Relaxed point defects in N6Pm8Al3 (P2/m)

Each is one defect in a periodic cell, named by the atoms that it adds and removes. Nearby atoms may have rearranged, and its site needn't be the most stable one. Unless it was free, the lattice is the bulk crystal's, which may come from another functional.

One Al vacancy (Al11N24Pm32), relaxed in r2SCAN:
67
Lattice="6.3061 -7.2646 0.0111 12.6122 0 0.0223 25.2007 0 13.9033" pbc="T T T"
N 9.459 -5.459 0.017
N 15.765 -5.443 0.028
N 6.306 -3.632 0.011
N 12.612 -3.632 0.022
N 3.153 -1.806 0.006
N 9.459 -1.822 0.017
N 12.61 0 0.029
Pm 8.385 -3.635 1.426
Pm 14.691 -3.629 1.437
Pm 8.403 0 1.413
Pm 14.692 0 1.416
Pm 11.577 -5.442 1.465
Pm 17.871 -5.44 1.475
Pm 5.271 -1.823 1.453
Pm 11.565 -1.824 1.464
N 13.649 -5.422 3.019
N 19.939 -5.439 3.045
N 10.52 -3.659 3.025
N 16.826 -3.606 3.036
N 7.343 -1.842 3.008
N 13.633 -1.826 3.033
N 10.486 0 2.998
N 16.841 0 3.015
Pm 22.061 -5.473 4.25
Pm 9.442 -1.836 4.246
Pm 15.755 -1.792 4.239
Pm 15.748 -5.428 4.257
Pm 12.566 0 4.335
Pm 18.955 0 4.347
Pm 12.595 -3.631 4.425
Pm 18.901 -3.633 4.436
Al 23.818 -5.897 6.948
Al 17.675 -5.466 6.941
Al 17.511 -1.368 6.937
Al 20.301 -5.897 6.989
Al 26.444 -5.466 6.996
Al 22.059 -3.759 6.968
Al 15.753 -3.505 6.957
Al 20.138 -1.798 6.985
Al 23.981 -1.798 6.952
Al 13.995 -1.368 6.978
Al 22.059 0 6.968
Pm 25.218 -3.633 9.501
Pm 31.524 -3.631 9.512
Pm 18.941 0 9.579
Pm 25.164 0 9.59
Pm 34.67 -5.473 9.709
Pm 28.371 -5.428 9.679
Pm 22.064 -1.836 9.668
Pm 28.364 -1.792 9.698
N 30.47 -5.422 10.917
N 36.792 -5.439 10.914
N 33.599 -3.659 10.912
N 27.293 -3.606 10.901
N 24.164 -1.842 10.906
N 30.486 -1.826 10.903
N 21.021 0 10.917
N 27.278 0 10.921
Pm 32.542 -5.442 12.472
Pm 38.861 -5.44 12.484
Pm 29.428 -3.629 12.499
Pm 35.734 -3.635 12.511
Pm 26.235 -1.823 12.461
Pm 32.554 -1.824 12.473
Pm 23.104 0 12.502
Pm 29.427 0 12.521
N 31.509 0 13.908
